Relaxed structures: Cmcm CaAg(010) on Pmmn Cu3Ge(100)

4 cells of CaAg(010) on 3 of Cu3Ge(100), with [001] along [001]; the film is strained by −1.7% and −3.8% in the plane and +2.8% along its normal. The learned potential PET-MAD placed the film on the substrate, for up to three pairs of terminations. DFT then relaxed up to 6 Å on each side of the interface, with the rest of the substrate held and the rest of the film rigid, and the same atoms of each slab alone.

The interface (24 Ag, 24 Ca, 54 Cu and 18 Ge atoms), relaxed in r2SCAN+rVV10:
120
Lattice="4.5194 0 0 0 15.6545 0 0 0 40.96" pbc="T T F"
Ge 3.746 2.613 6.7
Ge 3.746 7.831 6.7
Ge 3.746 13.049 6.7
Cu 3.767 0.004 6.833
Cu 1.512 1.326 6.846
Cu 1.51 3.897 6.847
Cu 3.767 5.222 6.833
Cu 1.512 6.544 6.846
Cu 1.51 9.116 6.847
Cu 3.767 10.44 6.833
Cu 1.512 11.762 6.846
Cu 1.51 14.334 6.847
Ge 0.799 0.003 8.867
Cu 3.017 1.333 8.9
Cu 0.712 2.611 8.91
Cu 3.018 3.891 8.898
Ge 0.799 5.221 8.867
Cu 3.017 6.551 8.9
Cu 0.712 7.829 8.91
Cu 3.018 9.109 8.898
Ge 0.799 10.439 8.867
Cu 3.017 11.769 8.9
Cu 0.712 13.048 8.91
Cu 3.018 14.327 8.898
Cu 3.786 0 10.95
Cu 1.521 1.298 10.954
Ge 3.74 2.609 10.983
Cu 1.52 3.921 10.953
Cu 3.786 5.218 10.95
Cu 1.521 6.516 10.954
Ge 3.74 7.828 10.983
Cu 1.52 9.139 10.953
Cu 3.786 10.437 10.95
Cu 1.521 11.735 10.954
Ge 3.74 13.046 10.983
Cu 1.52 14.357 10.953
Ge 0.798 0.008 13.03
Cu 2.978 3.873 13.022
Ge 0.816 5.221 13.019
Cu 2.977 6.57 13.021
Ge 0.8 10.435 13.027
Cu 2.993 11.747 13.043
Cu 0.761 13.05 13.036
Cu 2.993 14.355 13.042
Cu 2.988 1.311 13.056
Cu 0.747 2.604 13.062
Cu 0.744 7.838 13.065
Cu 2.987 9.128 13.053
Cu 3.757 5.229 14.946
Ge 3.781 13.058 15.039
Cu 3.799 0.032 15.102
Ge 3.772 2.587 15.123
Ge 3.768 7.857 15.131
Cu 3.798 10.412 15.084
Cu 1.525 1.296 15.211
Cu 1.46 3.932 15.165
Cu 1.464 6.516 15.168
Cu 1.524 9.155 15.207
Cu 1.476 11.743 15.161
Cu 1.484 14.362 15.164
Cu 3.128 3.988 16.984
Cu 3.122 6.458 17.004
Cu 3.125 11.794 17.012
Cu 3.122 14.302 17.04
Cu 3.093 9.146 17.246
Cu 3.095 1.329 17.253
Ge 0.842 0.005 17.433
Cu 0.85 2.644 17.401
Cu 0.843 7.821 17.387
Ge 0.842 10.452 17.444
Cu 0.893 13.055 17.605
Ge 0.871 5.235 17.72
Ca 3.071 3.396 19.634
Ca 3.069 7.178 19.638
Ca 3.077 11.186 19.651
Ca 3.078 15.044 19.66
Ag 0.81 1.399 20.089
Ag 0.81 9.171 20.098
Ag 0.81 13.115 20.4
Ag 0.816 5.287 20.492
Ag 3.066 1.387 22.007
Ag 3.066 9.195 22.007
Ag 3.067 13.117 22.143
Ag 3.072 5.291 22.178
Ca 0.805 3.28 22.871
Ca 0.805 7.302 22.874
Ca 0.805 11.119 22.851
Ca 0.805 15.118 22.854
Ca 3.062 1.378 25.347
Ca 3.062 5.292 25.347
Ca 3.062 9.206 25.347
Ca 3.062 13.119 25.347
Ag 0.802 3.337 26.155
Ag 0.802 7.251 26.155
Ag 0.802 11.164 26.155
Ag 0.802 15.078 26.155
Ag 3.062 3.334 27.862
Ag 3.062 7.248 27.862
Ag 3.062 11.161 27.862
Ag 3.062 15.075 27.862
Ca 0.801 1.376 28.67
Ca 0.801 5.29 28.67
Ca 0.801 9.204 28.67
Ca 0.801 13.117 28.67
Ca 3.062 3.332 31.102
Ca 3.062 7.246 31.102
Ca 3.062 11.16 31.102
Ca 3.062 15.073 31.102
Ag 0.804 1.378 31.899
Ag 0.804 5.292 31.899
Ag 0.804 9.206 31.899
Ag 0.804 13.119 31.899
Ag 3.066 1.374 33.573
Ag 3.066 5.287 33.573
Ag 3.066 9.201 33.573
Ag 3.066 13.115 33.573
Ca 0.806 3.33 34.4
Ca 0.806 7.243 34.4
Ca 0.806 11.157 34.4
Ca 0.806 15.071 34.4

The strained slab of Cmcm CaAg(010) alone (24 Ag and 24 Ca atoms), relaxed in r2SCAN+rVV10:
48
Lattice="4.5194 0 0 0 15.6545 0 0 0 28" pbc="T T F"
Ca 3.026 3.357 6.528
Ca 3.026 7.271 6.528
Ca 3.026 11.184 6.528
Ca 3.026 15.098 6.528
Ag 0.766 1.401 7.376
Ag 0.766 5.314 7.376
Ag 0.766 9.228 7.376
Ag 0.766 13.142 7.376
Ag 3.026 1.401 9.057
Ag 3.026 5.315 9.057
Ag 3.026 9.228 9.057
Ag 3.026 13.142 9.057
Ca 0.766 3.358 9.893
Ca 0.766 7.271 9.893
Ca 0.766 11.185 9.893
Ca 0.766 15.098 9.893
Ca 3.026 1.4 12.339
Ca 3.026 5.314 12.339
Ca 3.026 9.227 12.339
Ca 3.026 13.141 12.339
Ag 0.766 3.359 13.147
Ag 0.766 7.272 13.147
Ag 0.766 11.186 13.147
Ag 0.766 15.1 13.147
Ag 3.025 3.356 14.854
Ag 3.025 7.27 14.854
Ag 3.025 11.183 14.854
Ag 3.025 15.097 14.854
Ca 0.765 1.398 15.662
Ca 0.765 5.312 15.662
Ca 0.765 9.226 15.662
Ca 0.765 13.139 15.662
Ca 3.026 3.354 18.094
Ca 3.026 7.268 18.094
Ca 3.026 11.181 18.094
Ca 3.026 15.095 18.094
Ag 0.768 1.4 18.891
Ag 0.768 5.314 18.891
Ag 0.768 9.227 18.891
Ag 0.768 13.141 18.891
Ag 3.029 1.396 20.565
Ag 3.029 5.309 20.565
Ag 3.029 9.223 20.565
Ag 3.029 13.137 20.565
Ca 0.77 3.352 21.392
Ca 0.77 7.265 21.392
Ca 0.77 11.179 21.392
Ca 0.77 15.092 21.392
